Relaxed surfaces of RbCuZrS3 (Cmcm)

Miller indices refer to the conventional cell with roughly a = 3.8 Å, b = 14.7 Å, c = 9.8 Å. A slab's termination, or an adsorbate's site, needn't be the most stable one. Unless it was free, the lattice is the bulk crystal's, which may come from another functional.

A (130) slab (8 Cu, 8 Rb, 24 S and 8 Zr atoms), relaxed in r2SCAN:
48
Lattice="9.2875 0 0 0 9.8299 0 0 0 27.24" pbc="T T F"
Rb 0.747 7.372 8.381
Cu 6.277 7.372 8.524
S 7.196 5.391 8.699
S 4.056 7.372 8.698
S 7.196 9.354 8.699
S 5.318 2.457 9.388
Rb 8.78 2.457 9.355
Zr 4.901 4.983 9.444
Zr 4.901 9.762 9.444
S 2.306 0.478 9.577
S 2.306 4.437 9.577
Cu 3.164 2.457 10.332
Cu 4.009 7.372 11.021
Rb 7.797 7.372 11.509
S 1.772 7.372 11.626
S 4.954 5.45 11.835
S 4.954 9.295 11.835
Zr 2.319 0.05 12.077
Zr 2.319 4.864 12.077
S 9.188 0.525 12.578
S 3.11 2.457 12.642
Rb 6.438 2.457 12.611
S 9.188 4.389 12.578
Cu 0.886 2.457 13.266
Cu 1.647 7.372 13.974
Rb 5.382 7.372 14.629
S 8.711 7.372 14.598
S 2.632 5.44 14.662
S 2.632 9.304 14.662
Zr 0.214 4.965 15.163
Zr 0.214 9.779 15.163
S 6.866 0.535 15.405
S 6.866 4.38 15.405
S 0.761 2.457 15.614
Rb 4.024 2.457 15.731
Cu 7.812 2.457 16.219
Cu 8.657 7.372 16.908
S 0.227 5.393 17.663
S 0.227 9.352 17.663
Zr 6.919 0.068 17.796
Zr 6.919 4.847 17.796
Rb 3.041 7.372 17.885
S 6.503 7.372 17.852
S 4.624 0.476 18.541
S 7.765 2.457 18.542
S 4.624 4.439 18.541
Cu 5.544 2.457 18.716
Rb 1.786 2.457 18.858

A (011) slab (6 Cu, 6 Rb, 18 S and 6 Zr atoms), relaxed in r2SCAN:
36
Lattice="3.7669 0 0 0 17.7187 0 0 0 28.7316" pbc="T T F"
Cu 0 4.347 8.219
S 1.883 5.455 8.526
S 0 2.22 8.903
S 1.883 10.647 9.745
Zr 1.883 3.438 10.138
Rb 0 7.568 10.125
S 1.883 13.976 10.358
Rb 0 16.883 10.43
Zr 0 12.269 10.474
S 0 4.543 11.633
S 1.883 1.346 11.867
Cu 1.883 10.513 12.024
Cu 0 2.466 12.606
S 0 11.692 12.847
S 1.883 8.455 12.951
S 0 16.679 13.831
Rb 1.883 5.068 14.28
Zr 1.883 0.679 14.366
Zr 0 9.539 14.366
Rb 1.883 14.01 14.452
S 0 2.399 14.9
S 1.883 10.622 15.78
S 0 7.386 15.884
Cu 0 16.612 16.126
Cu 1.883 8.564 16.708
S 1.883 0.012 16.864
S 0 14.535 17.098
Rb 0 2.195 18.302
Zr 0 6.809 18.258
S 1.883 5.102 18.374
Rb 0 11.509 18.606
Zr 1.883 15.639 18.593
S 1.883 8.431 18.987
S 0 16.857 19.829
S 1.883 13.622 20.206
Cu 0 14.73 20.513

A (010) slab (4 Cu, 4 Rb, 12 S and 4 Zr atoms), relaxed in r2SCAN:
24
Lattice="3.7669 0 0 0 9.8299 0 0 0 30.8514" pbc="T T F"
Rb 0 7.372 8.361
S 1.883 5.436 10.035
S 1.883 9.309 10.035
S 0 2.457 10.857
Cu 1.883 7.372 11.272
Zr 0 0.047 11.752
Zr 0 4.867 11.752
Cu 1.883 2.457 12.228
S 0 7.372 12.61
S 1.883 0.527 13.451
S 1.883 4.388 13.451
Rb 1.883 7.372 15.307
Rb 0 2.457 15.545
S 0 5.442 17.401
S 0 9.303 17.401
S 1.883 2.457 18.241
Cu 0 7.372 18.623
Zr 1.883 4.962 19.099
Zr 1.883 9.782 19.099
Cu 0 2.457 19.579
S 1.883 7.372 19.994
S 0 0.521 20.817
S 0 4.394 20.817
Rb 1.883 2.457 22.49

A (110) slab (6 Cu, 6 Rb, 18 S and 6 Zr atoms), relaxed in r2SCAN:
36
Lattice="7.6078 0 0 0 9.8299 0 0 0 26.5973" pbc="T T F"
S 1.182 5.358 8.279
S 1.182 9.387 8.279
Rb 2.819 2.457 8.355
Cu 0.327 7.372 8.447
S 5.965 7.372 9.499
S 7.311 2.457 9.61
Zr 6.992 4.995 9.849
Zr 6.992 9.749 9.849
Rb 2.932 7.372 10.429
S 4.65 0.492 11.003
S 4.65 4.423 11.003
Cu 5.754 2.457 11.374
Cu 6.771 7.372 11.686
S 0.382 5.463 12.046
S 0.382 9.281 12.046
Rb 2.054 2.457 12.161
S 4.916 7.372 13.074
Zr 5.743 0 13.299
Zr 5.743 4.915 13.299
S 6.57 2.457 13.524
Rb 1.824 7.372 14.436
S 3.496 0.548 14.551
S 3.496 4.366 14.551
Cu 4.714 2.457 14.911
Cu 5.732 7.372 15.223
S 6.836 5.407 15.595
S 6.836 9.338 15.595
Rb 0.945 2.457 16.168
Zr 4.493 0.08 16.748
Zr 4.493 4.834 16.748
S 4.174 7.372 16.987
S 5.52 2.457 17.098
Cu 3.55 2.457 18.15
Rb 1.058 7.372 18.242
S 2.696 0.443 18.318
S 2.696 4.472 18.318

A (010) slab (8 Cu, 8 Rb, 24 S and 8 Zr atoms), relaxed in r2SCAN:
48
Lattice="7.5338 0 0 0 9.8299 0 0 0 30.8514" pbc="T T F"
Rb 0.043 7.372 8.303
Rb 5.607 2.457 8.524
S 1.886 5.423 10.041
S 5.654 5.422 10.012
S 1.886 9.322 10.041
S 5.654 9.323 10.012
S 0.038 2.457 10.905
S 3.721 2.457 10.918
Cu 1.926 7.372 11.225
Cu 5.616 7.372 11.208
Zr 3.757 4.918 11.733
Zr 3.757 9.827 11.733
Zr 0.012 0.01 11.759
Zr 0.012 4.905 11.759
Cu 5.651 2.457 12.248
Cu 1.873 2.457 12.31
S 3.779 7.372 12.6
S 7.526 7.372 12.575
S 5.647 0.516 13.447
S 5.647 4.399 13.447
S 1.89 0.503 13.471
S 1.89 4.412 13.471
Rb 1.876 7.372 15.312
Rb 5.662 7.372 15.314
Rb 3.775 2.457 15.54
Rb 7.522 2.457 15.538
S 0.004 5.431 17.404
S 3.76 5.418 17.381
S 0.004 9.314 17.404
S 3.76 9.327 17.381
S 1.871 2.457 18.251
S 5.658 2.457 18.276
Cu 3.777 7.372 18.541
Cu 0 7.372 18.604
Zr 1.893 0.003 19.119
Zr 1.893 4.912 19.119
Zr 5.639 4.925 19.092
Zr 5.639 9.819 19.092
Cu 0.034 2.457 19.643
Cu 3.725 2.457 19.626
S 1.929 7.372 19.934
S 5.613 7.372 19.946
S 3.764 0.508 20.81
S 7.53 0.507 20.84
S 3.764 4.407 20.81
S 7.53 4.408 20.84
Rb 0.043 7.372 22.327
Rb 5.608 2.457 22.549
